Relaxed structures from a DFT study of the reaction SiCl2* → SiCl* + Cl* (decomposition of an adsorbed fragment; the group's Cl moves to a surface Ge atom that is bonded to its site) bridging neighbouring atoms of two dimers in one row (Si and Si) on otherwise clean Si0.5Ge0.5(001)-2×1, strained to the lattice of Si (−2.0%)

They can include metastable forms and reference structures, such as a clean host or a free molecule. Learned potentials proposed many of the starting structures, and made any amorphous part.

A slab (Cl2Ge56H32Si57), relaxed in r2SCAN+rVV10 with the first 64 atoms held:
147
Lattice="15.3748 0 0 0 15.3748 0 0 0 25" pbc="T T F"
H 1.922 0.803 6.033
H 5.766 0.766 6
H 9.609 0.803 6.033
H 13.453 0.766 6
H 1.922 3.04 6.033
H 9.609 3.04 6.033
H 5.766 3.078 6
H 13.453 3.078 6
H 1.922 4.647 6.033
H 5.766 4.647 6.033
H 9.609 4.61 6
H 13.453 4.61 6
H 1.922 6.884 6.033
H 5.766 6.884 6.033
H 9.609 6.921 6
H 13.453 6.921 6
H 1.922 8.453 6
H 5.766 8.453 6
H 9.609 8.453 6
H 13.453 8.491 6.033
H 13.453 10.728 6.033
H 1.922 10.765 6
H 5.766 10.765 6
H 9.609 10.765 6
H 1.922 12.335 6.033
H 5.766 12.335 6.033
H 9.609 12.297 6
H 13.453 12.335 6.033
H 1.922 14.571 6.033
H 5.766 14.571 6.033
H 9.609 14.609 6
H 13.453 14.571 6.033
Si 1.922 1.922 7.018
Ge 5.766 1.922 7.018
Si 9.609 1.922 7.018
Ge 13.453 1.922 7.018
Si 1.922 5.766 7.018
Si 5.766 5.766 7.018
Ge 9.609 5.766 7.018
Ge 13.453 5.766 7.018
Ge 1.922 9.609 7.018
Ge 5.766 9.609 7.018
Ge 9.609 9.609 7.018
Si 13.453 9.609 7.018
Si 1.922 13.453 7.018
Si 5.766 13.453 7.018
Ge 9.609 13.453 7.018
Si 13.453 13.453 7.018
Si 0 1.922 8.424
Ge 3.844 1.922 8.424
Si 7.687 1.922 8.424
Ge 11.531 1.922 8.424
Ge 0 5.766 8.424
Si 3.844 5.766 8.424
Ge 7.687 5.766 8.424
Ge 11.531 5.766 8.424
Ge 0 9.609 8.424
Si 3.844 9.609 8.424
Si 7.687 9.609 8.424
Si 11.531 9.609 8.424
Ge 0 13.453 8.424
Ge 3.844 13.453 8.424
Si 7.687 13.453 8.424
Si 11.531 13.453 8.424
Si 15.34 0.024 9.813
Si 11.54 3.848 9.85
Ge 15.279 3.814 9.846
Si 3.861 3.873 9.803
Si 0.02 7.689 9.821
Ge 3.877 7.685 9.812
Ge 7.704 7.71 9.841
Ge 11.604 7.706 9.833
Ge 3.838 11.506 9.834
Si 7.655 11.533 9.76
Si 11.55 11.542 9.755
Si 15.357 11.534 9.808
Si 7.699 15.373 9.791
Ge 7.632 3.82 9.854
Ge 11.561 15.335 9.882
Ge 3.875 15.373 9.875
Si 9.601 11.556 11.016
Si 1.885 0.028 11.127
Ge 1.919 3.812 11.141
Si 1.928 7.718 11.132
Si 9.667 7.682 11.141
Si 1.873 11.51 11.139
Ge 9.601 3.831 11.226
Ge 13.447 11.546 11.242
Si 9.573 15.329 11.19
Si 13.377 3.821 11.318
Ge 5.785 7.692 11.336
Ge 13.536 7.706 11.322
Ge 5.784 11.536 11.291
Ge 5.844 15.371 11.33
Si 13.498 15.359 11.315
Ge 5.706 3.87 11.361
Si 9.668 9.652 12.313
Si 1.928 1.885 12.509
Si 9.597 1.858 12.549
Ge 1.904 5.791 12.518
Si 1.913 9.614 12.479
Si 9.578 13.369 12.486
Ge 1.903 13.467 12.49
Ge 9.565 5.831 12.63
Si 13.433 1.901 12.7
Si 13.498 9.652 12.735
Si 13.478 13.444 12.733
Ge 5.724 1.919 12.838
Ge 13.467 5.739 12.799
Ge 5.758 9.626 12.805
Ge 5.783 13.434 12.839
Ge 5.801 5.806 12.893
Si 7.927 9.65 13.801
Ge 11.423 9.788 13.899
Ge 0.049 2.031 14.026
Si 3.686 9.511 14.049
Si 0.102 9.713 14.006
Ge 11.43 13.282 13.979
Si 3.673 1.785 14.081
Ge 11.462 1.793 14.073
Si 0.093 5.625 14.12
Si 0.053 13.261 14.056
Si 7.836 13.315 14.114
Si 3.725 13.615 14.094
Ge 7.789 2.028 14.177
Ge 3.735 5.95 14.181
Ge 11.471 6.04 14.194
Ge 7.8 5.864 14.346
Si 0.932 7.682 14.783
Ge 2.807 3.846 14.919
Si 10.535 3.91 14.865
Ge 2.821 11.564 14.859
Ge 0.912 15.306 14.904
Si 8.765 15.335 14.886
Si 8.559 11.353 15.305
Si 8.485 8.007 15.383
Si 0.52 11.479 15.549
Si 0.506 3.827 15.608
Si 3.116 7.798 15.593
Ge 3.287 0.007 15.727
Ge 11.03 15.227 15.728
Ge 8.33 3.871 15.831
Ge 10.948 8.004 15.842
Ge 11.001 11.466 15.811
Si 7.699 9.749 16.847
Cl 5.64 9.872 17.073
Cl 8.496 9.771 18.75

A slab (Cl2Ge56H32Si57), relaxed in r2SCAN+rVV10 with the first 64 atoms held:
147
Lattice="15.3748 0 0 0 15.3748 0 0 0 25" pbc="T T F"
H 1.922 0.803 6.033
H 5.766 0.766 6
H 9.609 0.803 6.033
H 13.453 0.766 6
H 1.922 3.04 6.033
H 9.609 3.04 6.033
H 5.766 3.078 6
H 13.453 3.078 6
H 1.922 4.647 6.033
H 5.766 4.647 6.033
H 9.609 4.61 6
H 13.453 4.61 6
H 1.922 6.884 6.033
H 5.766 6.884 6.033
H 9.609 6.921 6
H 13.453 6.921 6
H 1.922 8.453 6
H 5.766 8.453 6
H 9.609 8.453 6
H 13.453 8.491 6.033
H 13.453 10.728 6.033
H 1.922 10.765 6
H 5.766 10.765 6
H 9.609 10.765 6
H 1.922 12.335 6.033
H 5.766 12.335 6.033
H 9.609 12.297 6
H 13.453 12.335 6.033
H 1.922 14.571 6.033
H 5.766 14.571 6.033
H 9.609 14.609 6
H 13.453 14.571 6.033
Si 1.922 1.922 7.018
Ge 5.766 1.922 7.018
Si 9.609 1.922 7.018
Ge 13.453 1.922 7.018
Si 1.922 5.766 7.018
Si 5.766 5.766 7.018
Ge 9.609 5.766 7.018
Ge 13.453 5.766 7.018
Ge 1.922 9.609 7.018
Ge 5.766 9.609 7.018
Ge 9.609 9.609 7.018
Si 13.453 9.609 7.018
Si 1.922 13.453 7.018
Si 5.766 13.453 7.018
Ge 9.609 13.453 7.018
Si 13.453 13.453 7.018
Si 0 1.922 8.424
Ge 3.844 1.922 8.424
Si 7.687 1.922 8.424
Ge 11.531 1.922 8.424
Ge 0 5.766 8.424
Si 3.844 5.766 8.424
Ge 7.687 5.766 8.424
Ge 11.531 5.766 8.424
Ge 0 9.609 8.424
Si 3.844 9.609 8.424
Si 7.687 9.609 8.424
Si 11.531 9.609 8.424
Ge 0 13.453 8.424
Ge 3.844 13.453 8.424
Si 7.687 13.453 8.424
Si 11.531 13.453 8.424
Si 15.31 0.026 9.817
Ge 7.682 3.818 9.847
Ge 15.326 3.819 9.849
Si 3.9 3.872 9.797
Ge 3.825 7.685 9.815
Ge 7.656 7.712 9.834
Ge 11.56 7.705 9.828
Si 15.357 7.687 9.82
Si 0.009 11.533 9.808
Ge 3.881 11.507 9.834
Si 7.689 11.532 9.757
Si 11.576 11.54 9.759
Si 7.667 15.37 9.802
Si 11.585 3.851 9.851
Ge 11.523 15.335 9.877
Ge 3.838 15.368 9.884
Si 9.631 11.559 11.024
Si 1.844 0.028 11.147
Ge 1.978 3.816 11.146
Si 1.874 7.717 11.147
Si 9.612 7.691 11.122
Si 1.914 11.512 11.123
Ge 9.655 3.839 11.225
Ge 13.482 11.551 11.249
Si 9.538 15.312 11.2
Si 13.447 0.003 11.304
Ge 5.762 3.854 11.338
Si 13.433 3.853 11.321
Ge 5.731 7.695 11.33
Ge 13.487 7.71 11.309
Ge 5.835 11.53 11.293
Ge 5.799 15.343 11.347
Si 9.671 9.646 12.31
Si 1.919 1.896 12.521
Si 9.584 1.852 12.537
Ge 1.92 5.787 12.541
Si 1.919 9.629 12.474
Si 9.53 13.355 12.512
Ge 1.89 13.45 12.497
Ge 9.638 5.843 12.607
Si 13.443 1.929 12.684
Si 13.495 9.646 12.731
Si 13.474 13.465 12.712
Ge 5.712 1.916 12.823
Ge 13.464 5.766 12.823
Ge 5.764 9.618 12.806
Ge 5.776 5.791 12.853
Ge 5.81 13.408 12.875
Si 7.934 9.623 13.802
Ge 11.425 9.719 13.902
Ge 0.041 1.885 14.039
Ge 11.471 2.095 14.045
Si 0.103 9.556 13.994
Si 3.69 9.713 14.044
Ge 11.442 13.175 13.967
Ge 7.777 1.756 14.135
Si 3.677 2 14.087
Si 0.094 5.938 14.128
Si 3.726 13.272 14.085
Si 0.023 13.587 14.071
Ge 3.758 5.648 14.224
Ge 11.454 6.005 14.205
Si 7.846 13.327 14.199
Ge 7.787 5.951 14.269
Si 0.951 3.915 14.848
Si 2.805 7.713 14.829
Si 0.928 11.583 14.763
Ge 2.843 15.311 14.885
Ge 10.525 15.317 14.852
Ge 8.775 3.835 15.001
Si 8.485 11.315 15.334
Si 8.606 7.989 15.367
Si 0.576 7.789 15.529
Si 11.066 3.925 15.621
Si 8.278 15.242 15.585
Ge 0.46 0.013 15.69
Ge 3.184 11.493 15.664
Ge 3.207 3.752 15.755
Ge 11.05 7.948 15.827
Ge 10.954 11.399 15.809
Si 7.722 9.628 16.86
Cl 5.67 9.455 17.101
Cl 8.525 9.698 18.759

A slab (Cl2Ge56H34Si57), relaxed in r2SCAN+rVV10 with the first 64 atoms held:
149
Lattice="15.3748 0 0 0 15.3748 0 0 0 25" pbc="T T F"
H 1.922 0.803 6.033
H 5.766 0.766 6
H 9.609 0.803 6.033
H 13.453 0.766 6
H 1.922 3.04 6.033
H 9.609 3.04 6.033
H 5.766 3.078 6
H 13.453 3.078 6
H 1.922 4.647 6.033
H 5.766 4.647 6.033
H 9.609 4.61 6
H 13.453 4.61 6
H 1.922 6.884 6.033
H 5.766 6.884 6.033
H 9.609 6.921 6
H 13.453 6.921 6
H 1.922 8.453 6
H 5.766 8.453 6
H 9.609 8.453 6
H 13.453 8.491 6.033
H 13.453 10.728 6.033
H 1.922 10.765 6
H 5.766 10.765 6
H 9.609 10.765 6
H 1.922 12.335 6.033
H 5.766 12.335 6.033
H 9.609 12.297 6
H 13.453 12.335 6.033
H 1.922 14.571 6.033
H 5.766 14.571 6.033
H 9.609 14.609 6
H 13.453 14.571 6.033
Si 1.922 1.922 7.018
Ge 5.766 1.922 7.018
Si 9.609 1.922 7.018
Ge 13.453 1.922 7.018
Si 1.922 5.766 7.018
Si 5.766 5.766 7.018
Ge 9.609 5.766 7.018
Ge 13.453 5.766 7.018
Ge 1.922 9.609 7.018
Ge 5.766 9.609 7.018
Ge 9.609 9.609 7.018
Si 13.453 9.609 7.018
Si 1.922 13.453 7.018
Si 5.766 13.453 7.018
Ge 9.609 13.453 7.018
Si 13.453 13.453 7.018
Si 0 1.922 8.424
Ge 3.844 1.922 8.424
Si 7.687 1.922 8.424
Ge 11.531 1.922 8.424
Ge 0 5.766 8.424
Si 3.844 5.766 8.424
Ge 7.687 5.766 8.424
Ge 11.531 5.766 8.424
Ge 0 9.609 8.424
Si 3.844 9.609 8.424
Si 7.687 9.609 8.424
Si 11.531 9.609 8.424
Ge 0 13.453 8.424
Ge 3.844 13.453 8.424
Si 7.687 13.453 8.424
Si 11.531 13.453 8.424
Si 15.314 0.03 9.812
Ge 7.672 3.817 9.841
Ge 15.323 3.815 9.847
Si 3.896 3.871 9.796
Si 11.582 3.852 9.847
Ge 3.826 7.682 9.812
Ge 7.662 7.712 9.841
Ge 11.557 7.704 9.828
Si 15.356 7.682 9.82
Si 0.003 11.536 9.811
Ge 3.879 11.509 9.83
Si 7.697 11.53 9.767
Si 11.573 11.543 9.762
Si 7.664 15.373 9.799
Ge 11.526 15.339 9.872
Ge 3.837 15.37 9.881
Si 9.639 11.556 11.049
Si 1.844 0.03 11.145
Ge 1.973 3.814 11.144
Si 1.876 7.715 11.143
Si 9.616 7.69 11.142
Si 1.914 11.513 11.121
Ge 9.643 3.824 11.209
Si 9.539 15.33 11.189
Si 13.456 0.014 11.295
Ge 5.754 3.847 11.335
Si 13.432 3.833 11.318
Ge 5.729 7.69 11.327
Ge 13.487 7.696 11.308
Ge 5.831 11.541 11.287
Ge 13.476 11.555 11.257
Ge 5.793 15.354 11.34
Si 9.701 9.641 12.339
Si 1.917 1.896 12.523
Si 9.585 1.862 12.538
Ge 1.911 5.787 12.538
Si 1.932 9.628 12.468
Si 9.52 13.385 12.499
Ge 1.892 13.451 12.495
Ge 9.609 5.817 12.596
Si 13.43 1.921 12.694
Si 13.538 9.638 12.696
Si 13.492 13.487 12.694
Ge 5.713 1.916 12.826
Ge 13.472 5.744 12.801
Ge 5.755 5.78 12.842
Ge 5.749 9.623 12.775
Ge 5.799 13.423 12.857
Si 7.914 9.638 13.775
Ge 11.502 9.611 13.908
Ge 11.446 13.414 13.943
Ge 0.037 1.881 14.038
Si 0.122 9.552 13.986
Si 3.696 9.712 14.043
Ge 7.78 1.775 14.137
Si 3.677 1.999 14.087
Ge 11.46 2.057 14.076
Si 0.089 5.928 14.127
Si 3.727 13.279 14.081
Si 0.028 13.591 14.073
Ge 3.747 5.641 14.223
Ge 11.443 5.693 14.175
Si 7.833 13.441 14.174
Ge 7.75 5.902 14.276
Si 0.95 3.907 14.85
Si 2.806 7.711 14.823
Si 0.934 11.584 14.758
Ge 10.495 0.018 14.916
Ge 2.842 15.312 14.887
Ge 8.764 3.823 15.036
Ge 10.9 7.756 15.322
Si 8.479 7.972 15.315
Si 8.398 11.379 15.258
Ge 10.829 11.482 15.27
Si 0.576 7.784 15.524
Si 8.222 15.282 15.638
Ge 0.461 0.015 15.693
Si 11.067 3.833 15.669
Ge 3.191 11.496 15.659
Ge 3.205 3.747 15.758
H 11.465 7.92 16.74
H 11.453 11.491 16.671
Si 7.828 9.677 16.854
Cl 5.792 9.574 17.204
Cl 8.77 9.735 18.686

A slab (Cl2Ge56H32Si57), relaxed in r2SCAN+rVV10 with the first 64 atoms held:
147
Lattice="15.3748 0 0 0 15.3748 0 0 0 25" pbc="T T F"
H 1.922 0.803 6.033
H 5.766 0.766 6
H 9.609 0.803 6.033
H 13.453 0.766 6
H 1.922 3.04 6.033
H 9.609 3.04 6.033
H 5.766 3.078 6
H 13.453 3.078 6
H 1.922 4.647 6.033
H 5.766 4.647 6.033
H 9.609 4.61 6
H 13.453 4.61 6
H 1.922 6.884 6.033
H 5.766 6.884 6.033
H 9.609 6.921 6
H 13.453 6.921 6
H 1.922 8.453 6
H 5.766 8.453 6
H 9.609 8.453 6
H 13.453 8.491 6.033
H 13.453 10.728 6.033
H 1.922 10.765 6
H 5.766 10.765 6
H 9.609 10.765 6
H 1.922 12.335 6.033
H 5.766 12.335 6.033
H 9.609 12.297 6
H 13.453 12.335 6.033
H 1.922 14.571 6.033
H 5.766 14.571 6.033
H 9.609 14.609 6
H 13.453 14.571 6.033
Si 1.922 1.922 7.018
Ge 5.766 1.922 7.018
Si 9.609 1.922 7.018
Ge 13.453 1.922 7.018
Si 1.922 5.766 7.018
Si 5.766 5.766 7.018
Ge 9.609 5.766 7.018
Ge 13.453 5.766 7.018
Ge 1.922 9.609 7.018
Ge 5.766 9.609 7.018
Ge 9.609 9.609 7.018
Si 13.453 9.609 7.018
Si 1.922 13.453 7.018
Si 5.766 13.453 7.018
Ge 9.609 13.453 7.018
Si 13.453 13.453 7.018
Si 0 1.922 8.424
Ge 3.844 1.922 8.424
Si 7.687 1.922 8.424
Ge 11.531 1.922 8.424
Ge 0 5.766 8.424
Si 3.844 5.766 8.424
Ge 7.687 5.766 8.424
Ge 11.531 5.766 8.424
Ge 0 9.609 8.424
Si 3.844 9.609 8.424
Si 7.687 9.609 8.424
Si 11.531 9.609 8.424
Ge 0 13.453 8.424
Ge 3.844 13.453 8.424
Si 7.687 13.453 8.424
Si 11.531 13.453 8.424
Si 15.315 0.029 9.81
Ge 7.669 3.819 9.84
Ge 15.325 3.814 9.844
Si 3.894 3.871 9.794
Si 11.582 3.853 9.847
Ge 3.826 7.681 9.81
Ge 7.666 7.713 9.848
Ge 11.558 7.705 9.83
Si 15.357 7.682 9.819
Si 0.004 11.535 9.81
Ge 3.878 11.51 9.828
Si 7.698 11.53 9.77
Si 11.572 11.542 9.764
Si 7.663 15.372 9.797
Ge 11.525 15.338 9.871
Ge 3.836 15.37 9.88
Si 1.844 0.029 11.145
Ge 1.973 3.813 11.144
Si 1.876 7.715 11.143
Si 1.913 11.512 11.12
Si 9.642 11.563 11.058
Ge 9.641 3.829 11.208
Si 9.624 7.698 11.156
Si 9.537 15.332 11.187
Si 13.458 0.013 11.29
Ge 5.75 3.845 11.333
Si 13.435 3.827 11.312
Ge 5.726 7.686 11.327
Ge 13.488 7.692 11.308
Ge 5.828 11.544 11.286
Ge 13.477 11.553 11.256
Ge 5.791 15.354 11.338
Si 9.686 9.654 12.358
Si 1.917 1.895 12.523
Si 9.581 1.866 12.531
Ge 1.911 5.786 12.536
Si 1.929 9.627 12.468
Ge 1.892 13.45 12.494
Si 9.509 13.389 12.509
Ge 9.595 5.827 12.612
Si 13.432 1.918 12.69
Si 13.539 9.635 12.694
Si 13.497 13.487 12.688
Ge 5.711 1.915 12.824
Ge 13.479 5.736 12.795
Ge 5.751 5.775 12.842
Ge 5.733 9.622 12.768
Ge 5.796 13.426 12.857
Si 7.886 9.64 13.776
Ge 11.517 9.585 13.923
Ge 11.457 13.398 13.938
Ge 0.035 1.877 14.039
Si 0.12 9.548 13.986
Si 3.689 9.712 14.045
Ge 7.779 1.772 14.131
Si 3.676 1.999 14.088
Ge 11.458 2.038 14.06
Si 0.091 5.924 14.126
Si 3.724 13.279 14.081
Si 0.029 13.589 14.071
Ge 3.744 5.641 14.223
Ge 11.457 5.655 14.172
Si 7.822 13.443 14.181
Ge 7.733 5.905 14.291
Si 2.802 7.709 14.824
Si 0.931 11.581 14.758
Si 0.949 3.902 14.85
Ge 2.842 15.313 14.89
Ge 10.498 15.373 14.901
Ge 8.756 3.822 15.029
Ge 10.901 7.723 15.325
Si 8.472 7.976 15.31
Si 8.369 11.379 15.256
Ge 10.825 11.474 15.277
Si 0.572 7.78 15.525
Si 8.227 15.285 15.64
Ge 0.459 0.011 15.693
Si 11.06 3.804 15.659
Ge 3.188 11.496 15.66
Ge 3.204 3.747 15.758
Si 7.82 9.676 16.856
Cl 5.786 9.563 17.223
Cl 8.78 9.738 18.679

A slab (Cl2Ge56H32Si57), relaxed in r2SCAN+rVV10 with the first 64 atoms held:
147
Lattice="15.3748 0 0 0 15.3748 0 0 0 25" pbc="T T F"
H 1.922 0.803 6.033
H 5.766 0.766 6
H 9.609 0.803 6.033
H 13.453 0.766 6
H 1.922 3.04 6.033
H 9.609 3.04 6.033
H 5.766 3.078 6
H 13.453 3.078 6
H 1.922 4.647 6.033
H 5.766 4.647 6.033
H 9.609 4.61 6
H 13.453 4.61 6
H 1.922 6.884 6.033
H 5.766 6.884 6.033
H 9.609 6.921 6
H 13.453 6.921 6
H 1.922 8.453 6
H 5.766 8.453 6
H 9.609 8.453 6
H 13.453 8.491 6.033
H 13.453 10.728 6.033
H 1.922 10.765 6
H 5.766 10.765 6
H 9.609 10.765 6
H 1.922 12.335 6.033
H 5.766 12.335 6.033
H 9.609 12.297 6
H 13.453 12.335 6.033
H 1.922 14.571 6.033
H 5.766 14.571 6.033
H 9.609 14.609 6
H 13.453 14.571 6.033
Si 1.922 1.922 7.018
Ge 5.766 1.922 7.018
Si 9.609 1.922 7.018
Ge 13.453 1.922 7.018
Si 1.922 5.766 7.018
Si 5.766 5.766 7.018
Ge 9.609 5.766 7.018
Ge 13.453 5.766 7.018
Ge 1.922 9.609 7.018
Ge 5.766 9.609 7.018
Ge 9.609 9.609 7.018
Si 13.453 9.609 7.018
Si 1.922 13.453 7.018
Si 5.766 13.453 7.018
Ge 9.609 13.453 7.018
Si 13.453 13.453 7.018
Si 0 1.922 8.424
Ge 3.844 1.922 8.424
Si 7.687 1.922 8.424
Ge 11.531 1.922 8.424
Ge 0 5.766 8.424
Si 3.844 5.766 8.424
Ge 7.687 5.766 8.424
Ge 11.531 5.766 8.424
Ge 0 9.609 8.424
Si 3.844 9.609 8.424
Si 7.687 9.609 8.424
Si 11.531 9.609 8.424
Ge 0 13.453 8.424
Ge 3.844 13.453 8.424
Si 7.687 13.453 8.424
Si 11.531 13.453 8.424
Si 15.31 0.028 9.818
Ge 7.675 3.815 9.832
Si 11.56 3.846 9.837
Ge 15.3 3.818 9.848
Si 3.885 3.88 9.812
Ge 3.854 7.684 9.8
Ge 7.685 7.714 9.838
Ge 11.55 7.705 9.828
Si 15.343 7.686 9.816
Ge 3.882 11.504 9.836
Si 7.715 11.532 9.765
Si 11.565 11.545 9.757
Si 15.369 11.529 9.822
Si 7.674 15.373 9.797
Ge 11.534 15.338 9.871
Ge 3.842 15.372 9.888
Si 1.889 7.736 11.097
Si 1.911 11.517 11.134
Si 9.648 11.553 11.065
Si 1.841 0.042 11.152
Ge 1.939 3.822 11.165
Ge 9.634 3.837 11.212
Si 9.623 7.711 11.161
Si 9.551 15.332 11.185
Ge 5.763 3.841 11.324
Si 13.404 3.807 11.303
Ge 5.754 7.688 11.319
Ge 13.48 7.7 11.312
Ge 5.848 11.549 11.275
Ge 13.458 11.548 11.257
Ge 5.805 15.36 11.341
Si 13.459 15.364 11.31
Si 9.749 9.653 12.375
Si 9.593 1.869 12.522
Ge 1.978 5.855 12.524
Si 1.985 9.603 12.472
Si 9.56 13.395 12.501
Ge 1.905 13.459 12.505
Si 1.911 1.901 12.56
Ge 9.632 5.829 12.599
Si 13.411 1.904 12.695
Si 13.394 9.636 12.709
Si 13.458 13.459 12.718
Ge 5.747 1.923 12.829
Ge 13.358 5.724 12.762
Ge 5.812 5.77 12.82
Ge 5.794 9.632 12.752
Ge 5.833 13.426 12.852
Si 7.939 9.652 13.767
Si 0.033 9.638 13.914
Si 0.009 5.7 14.028
Si 3.756 9.702 14.025
Ge 11.436 13.244 14.011
Ge 0.001 1.799 14.077
Ge 7.815 1.785 14.138
Si 3.706 1.998 14.091
Ge 11.448 2.029 14.07
Ge 11.44 9.6 14.074
Si 3.76 13.296 14.072
Si 0.028 13.528 14.072
Ge 3.789 5.667 14.162
Ge 11.399 5.818 14.245
Si 7.873 13.484 14.155
Ge 7.782 5.908 14.283
Si 1.043 3.774 14.831
Si 0.905 7.679 14.756
Si 1.033 11.563 14.771
Ge 2.866 15.316 14.902
Ge 10.545 15.31 14.869
Ge 8.801 3.833 15.049
Si 3.248 7.737 15.195
Si 8.628 7.962 15.235
Si 8.502 11.426 15.167
Si 11.099 3.842 15.633
Ge 3.29 11.487 15.643
Si 8.274 15.296 15.636
Ge 3.28 3.78 15.731
Ge 11.032 11.445 15.709
Ge 0.478 15.311 15.703
Ge 11.113 7.789 15.758
Si 8.076 9.725 16.694
Cl 3.663 7.853 17.224
Cl 8.597 9.784 18.685

A slab (Cl2Ge56H32Si57), relaxed in r2SCAN+rVV10 with the first 64 atoms held:
147
Lattice="15.3748 0 0 0 15.3748 0 0 0 25" pbc="T T F"
H 1.922 0.803 6.033
H 5.766 0.766 6
H 9.609 0.803 6.033
H 13.453 0.766 6
H 1.922 3.04 6.033
H 9.609 3.04 6.033
H 5.766 3.078 6
H 13.453 3.078 6
H 1.922 4.647 6.033
H 5.766 4.647 6.033
H 9.609 4.61 6
H 13.453 4.61 6
H 1.922 6.884 6.033
H 5.766 6.884 6.033
H 9.609 6.921 6
H 13.453 6.921 6
H 1.922 8.453 6
H 5.766 8.453 6
H 9.609 8.453 6
H 13.453 8.491 6.033
H 13.453 10.728 6.033
H 1.922 10.765 6
H 5.766 10.765 6
H 9.609 10.765 6
H 1.922 12.335 6.033
H 5.766 12.335 6.033
H 9.609 12.297 6
H 13.453 12.335 6.033
H 1.922 14.571 6.033
H 5.766 14.571 6.033
H 9.609 14.609 6
H 13.453 14.571 6.033
Si 1.922 1.922 7.018
Ge 5.766 1.922 7.018
Si 9.609 1.922 7.018
Ge 13.453 1.922 7.018
Si 1.922 5.766 7.018
Si 5.766 5.766 7.018
Ge 9.609 5.766 7.018
Ge 13.453 5.766 7.018
Ge 1.922 9.609 7.018
Ge 5.766 9.609 7.018
Ge 9.609 9.609 7.018
Si 13.453 9.609 7.018
Si 1.922 13.453 7.018
Si 5.766 13.453 7.018
Ge 9.609 13.453 7.018
Si 13.453 13.453 7.018
Si 0 1.922 8.424
Ge 3.844 1.922 8.424
Si 7.687 1.922 8.424
Ge 11.531 1.922 8.424
Ge 0 5.766 8.424
Si 3.844 5.766 8.424
Ge 7.687 5.766 8.424
Ge 11.531 5.766 8.424
Ge 0 9.609 8.424
Si 3.844 9.609 8.424
Si 7.687 9.609 8.424
Si 11.531 9.609 8.424
Ge 0 13.453 8.424
Ge 3.844 13.453 8.424
Si 7.687 13.453 8.424
Si 11.531 13.453 8.424
Si 15.313 0.03 9.813
Ge 7.672 3.817 9.837
Ge 15.33 3.813 9.84
Si 3.893 3.868 9.791
Si 11.591 3.85 9.84
Ge 3.824 7.684 9.812
Ge 7.671 7.716 9.849
Ge 11.553 7.711 9.835
Si 15.351 7.684 9.82
Si 0 11.536 9.807
Ge 3.876 11.508 9.83
Si 7.699 11.529 9.769
Si 11.569 11.536 9.772
Si 7.667 15.373 9.799
Ge 11.531 15.341 9.869
Ge 3.836 15.37 9.88
Si 1.843 0.03 11.146
Ge 1.975 3.813 11.143
Si 1.872 7.717 11.143
Si 1.909 11.515 11.117
Si 9.629 11.551 11.071
Ge 9.649 3.815 11.191
Si 9.618 7.718 11.171
Si 9.545 15.333 11.184
Si 13.457 0.008 11.295
Ge 5.75 3.835 11.324
Si 13.444 3.823 11.305
Ge 5.731 7.692 11.326
Ge 13.482 7.704 11.314
Ge 5.831 11.543 11.284
Ge 13.483 11.557 11.258
Ge 5.793 15.352 11.336
Si 9.748 9.658 12.414
Si 1.92 1.897 12.525
Si 9.594 1.865 12.534
Ge 1.912 5.787 12.534
Si 1.921 9.632 12.465
Si 9.553 13.395 12.502
Ge 1.891 13.45 12.493
Ge 9.633 5.809 12.572
Si 13.433 1.92 12.689
Si 13.522 9.644 12.705
Si 13.471 13.488 12.697
Ge 5.715 1.912 12.826
Ge 13.494 5.732 12.776
Ge 5.727 5.769 12.819
Ge 5.723 9.628 12.779
Ge 5.796 13.421 12.853
Si 7.883 9.63 13.813
Ge 0.036 1.873 14.039
Si 0.111 9.546 13.985
Si 3.672 9.723 14.049
Ge 11.534 9.795 13.996
Ge 11.455 13.29 13.981
Ge 7.785 1.744 14.131
Si 3.68 2.003 14.09
Ge 11.466 2.037 14.072
Ge 11.477 5.639 14.15
Si 0.094 5.919 14.123
Si 3.724 13.282 14.079
Si 7.843 13.451 14.143
Si 0.02 13.586 14.058
Ge 3.74 5.644 14.226
Ge 7.743 5.815 14.207
Si 2.79 7.714 14.817
Si 0.915 11.581 14.756
Si 0.949 3.897 14.851
Ge 2.843 15.317 14.886
Ge 10.545 15.332 14.866
Ge 8.787 3.775 15.032
Si 8.549 7.834 15.216
Ge 10.985 7.766 15.196
Si 8.646 11.458 15.159
Si 0.566 7.778 15.523
Si 8.272 15.265 15.624
Ge 0.46 0.002 15.686
Si 11.089 3.812 15.683
Ge 3.171 11.507 15.661
Ge 11.087 11.523 15.721
Ge 3.207 3.749 15.762
Si 7.755 9.675 16.406
Cl 5.769 9.53 16.971
Cl 11.639 7.886 17.282
